Relaxed structures: GaAs0.6875P0.3125/Hg0.1875Zn0.375Mg0.4375S on GaAs(110)

Each layer is strained to the substrate's lattice, and an alloy is one quasirandom cell.

Bulk Hg0.1875Zn0.375Mg0.4375S, strained in its (110) plane (3 Hg, 7 Mg, 16 S and 6 Zn atoms), relaxed in r2SCAN+rVV10:
32
Lattice="7.9917 0 0 0 11.302 0 0 0 7.8113" pbc="T T T"
S 6.143 4.289 0.954
Hg 3.976 5.645 1.001
Zn 0.032 5.7 1.007
S 1.988 9.648 0.975
S 6.006 9.713 1.033
Hg 0.028 11.28 1.018
Hg 3.97 11.268 0.999
S 1.862 4.218 1.053
Mg 6.023 2.893 2.933
S 0.002 7.065 2.943
S 0.061 1.519 3.031
S 3.93 1.573 2.997
Zn 1.966 2.884 2.976
S 3.999 7.22 3
Zn 1.968 8.407 2.961
Zn 6.026 8.421 2.963
S 1.949 4.306 4.841
S 5.988 9.848 4.826
Mg 3.953 11.24 4.837
S 6.059 4.375 4.869
Zn 0.033 5.672 4.859
Mg 3.987 5.674 4.856
S 1.972 9.774 4.883
Mg 0.003 11.219 4.863
S 7.977 1.441 6.749
S 3.982 1.488 6.744
Mg 1.953 2.86 6.829
Mg 6.006 2.867 6.787
S 0.082 6.988 6.831
S 3.946 7.156 6.76
Zn 1.974 8.39 6.804
Mg 6.047 8.394 6.799

A superlattice of the two layers (22 As, 32 Ga, 6 Hg, 14 Mg, 10 P, 32 S and 12 Zn atoms), relaxed in r2SCAN:
128
Lattice="7.9917 0 0 0 11.302 0 0 0 31.3128" pbc="T T T"
As 2.001 4.335 0.937
As 5.985 4.361 0.933
As 1.989 9.941 0.921
Ga 4.032 -0.001 0.992
Ga 7.946 0.001 1.04
Ga 0.01 5.727 0.995
P 5.993 9.982 0.987
Ga 3.981 5.74 1.066
As 3.995 1.522 2.904
Ga 1.999 2.959 2.934
Ga 5.989 2.967 2.924
As 7.982 7.254 2.913
As 7.988 1.528 2.951
As 4.002 7.259 2.98
Ga 1.992 8.663 2.993
Ga 5.995 8.705 2.973
Ga 3.998 0.064 4.879
Ga 7.989 0.088 4.948
As 1.998 4.376 4.927
As 5.992 4.372 4.918
Ga 7.984 5.789 4.873
P 1.997 10.038 4.927
P 5.993 10.038 4.942
Ga 4.003 5.814 4.957
As 4.002 1.528 6.839
P 7.984 1.521 6.849
P 4.004 7.244 6.848
As 7.986 7.239 6.841
Ga 2.042 8.609 6.828
Ga 1.949 2.9 6.875
Ga 6.042 2.909 6.86
Ga 5.953 8.642 6.872
Ga 4.043 0.09 8.801
Ga 7.945 0.119 8.753
As 2.001 4.383 8.829
As 5.991 4.385 8.82
Ga 0.002 5.807 8.82
Ga 3.995 5.837 8.752
As 1.996 10.036 8.824
P 5.997 10.033 8.818
As 4.005 7.262 10.749
As 4.006 1.505 10.785
As 7.983 1.522 10.759
Ga 2.008 2.932 10.804
Ga 5.986 2.95 10.804
As 7.986 7.255 10.797
Ga 6.002 8.705 10.804
Ga 1.994 8.669 10.857
Ga 0 0.091 12.747
Ga 3.999 5.826 12.717
Ga 4 0.06 12.76
As 2 4.396 12.774
As 5.995 4.403 12.768
Ga 0 5.809 12.756
P 1.99 10.039 12.82
P 6.006 10.033 12.801
P 0.002 1.561 14.595
P 3.995 7.272 14.561
As 4.001 1.579 14.666
Ga 1.944 2.908 14.715
Ga 6.056 2.914 14.693
Ga 1.995 8.536 14.678
Ga 6.004 8.527 14.667
As 0.01 7.112 14.791
Hg 0.016 0.033 16.501
Hg 3.967 5.735 16.455
Hg 3.984 11.285 16.633
S 1.896 4.106 16.732
S 6.104 4.16 16.662
Zn 0.018 5.596 16.716
S 1.985 9.622 16.75
S 6.01 9.634 16.724
Zn 6.017 8.26 18.637
S 0.054 1.371 18.724
Zn 1.964 2.717 18.666
Mg 6.017 2.725 18.654
S 0.002 6.919 18.681
S 3.998 7.052 18.689
Zn 1.977 8.252 18.671
S 3.931 1.443 18.788
S 1.934 4.163 20.523
Mg 3.973 5.513 20.545
S 6 9.704 20.501
Mg 0.019 11.078 20.542
S 6.053 4.23 20.569
Zn 0.023 5.532 20.586
S 1.984 9.635 20.585
Mg 3.97 11.092 20.577
S 7.989 1.285 22.448
S 4.001 1.345 22.473
Mg 1.968 2.702 22.492
Mg 6.027 2.721 22.483
S 0.068 6.858 22.541
S 3.941 6.998 22.455
Zn 1.972 8.247 22.488
Mg 6.028 8.257 22.477
S 1.865 4.066 24.526
S 6.142 4.135 24.459
Zn 0.03 5.544 24.502
Hg 3.978 5.503 24.519
S 1.99 9.505 24.474
S 6 9.562 24.533
Hg 0.025 11.137 24.537
Hg 3.971 11.127 24.528
Mg 6.021 2.751 26.434
S 0.004 6.913 26.436
Zn 1.972 8.25 26.441
S 3.929 1.443 26.532
Zn 1.962 2.754 26.45
Zn 6.023 8.259 26.454
S 0.058 1.38 26.566
S 3.999 7.05 26.551
S 1.941 4.168 28.32
S 1.991 9.642 28.333
S 5.999 9.713 28.296
Mg 3.971 11.08 28.327
S 6.048 4.235 28.362
Zn 0.023 5.542 28.356
Mg 3.973 5.541 28.443
Mg 0.022 11.071 28.386
S 4.007 1.268 30.296
S 7.975 1.261 30.345
Mg 1.985 2.689 30.266
Mg 6.002 2.721 30.267
S 0.058 6.97 30.272
Zn 1.976 8.393 30.349
Mg 6.006 8.38 30.343
S 3.935 7.034 30.396
